Relaxed surfaces of SmH3C3O6 (R3m)

Miller indices refer to the conventional cell with roughly a = 10.5 Å, c = 4.0 Å. A slab's termination, or an adsorbate's site, needn't be the most stable one. Unless it was free, the lattice is the bulk crystal's, which may come from another functional.

A (11-20) slab (6 C, 6 H, 12 O and 2 Sm atoms), relaxed in r2SCAN+rVV10:
26
Lattice="4.0143 0 0 1.3381 6.034 0 0 0 26.9688" pbc="T T F"
H 4.425 3.415 7.573
C 0.986 3.459 8.508
O 2.082 2.859 8.587
O 4.523 4.121 9.485
H 3.316 0.23 10.657
C 0.325 0.601 10.791
O 0.485 1.858 10.798
Sm 2.535 3.439 10.895
O 2.595 5.811 10.934
O 4.558 4.15 12.2
O 2.598 2.172 12.939
C 4.36 4.758 13.295
H 0.639 1.889 13.371
H 3.315 4.906 13.598
C 1.684 1.741 13.674
O 1.26 5.189 14.03
O 1.882 1.133 14.769
O 3.933 2.794 16.035
Sm 3.873 0.422 16.074
C 3.001 3.618 16.178
O 3.161 4.875 16.171
H 1.978 3.247 16.312
O 1.847 1.105 17.484
O 4.758 5.876 18.381
C 2.324 0.442 18.461
H 1.748 0.398 19.396

A (11-20) slab (9 C, 9 H, 18 O and 3 Sm atoms), relaxed in r2SCAN+rVV10 with the first 19 atoms held:
39
Lattice="4.0143 0 0 1.3381 6.034 0 0 0 32.1944" pbc="T T F"
O 2.782 1.814 12.956
C 4.54 4.406 13.277
H 0.819 1.56 13.396
H 3.496 4.577 13.573
C 1.864 1.389 13.692
O 1.444 4.831 14.013
O 2.055 0.763 14.776
Sm 0.032 0 16.097
O 4.12 2.406 16.097
H 2.157 2.915 16.097
C 3.202 3.257 16.097
O 3.393 4.509 16.097
O 2.055 0.763 17.418
O 1.444 4.831 18.181
C 1.864 1.389 18.502
H 3.496 4.577 18.621
H 0.819 1.56 18.799
C 4.54 4.406 18.918
O 2.782 1.814 19.239
H 4.611 3.034 7.572
C 1.169 3.076 8.509
O 2.262 2.472 8.593
O 4.704 3.74 9.484
H 4.837 5.886 10.653
C 0.507 0.223 10.792
O 0.666 1.48 10.809
Sm 2.716 3.06 10.898
O 2.778 5.433 10.932
O 4.736 3.781 12.192
O 4.736 3.781 20.002
Sm 2.716 3.06 21.297
O 2.778 5.433 21.263
C 0.507 0.223 21.402
O 0.666 1.48 21.386
H 4.837 5.886 21.541
O 4.704 3.74 22.711
O 2.262 2.472 23.602
C 1.169 3.076 23.686
H 4.611 3.034 24.623
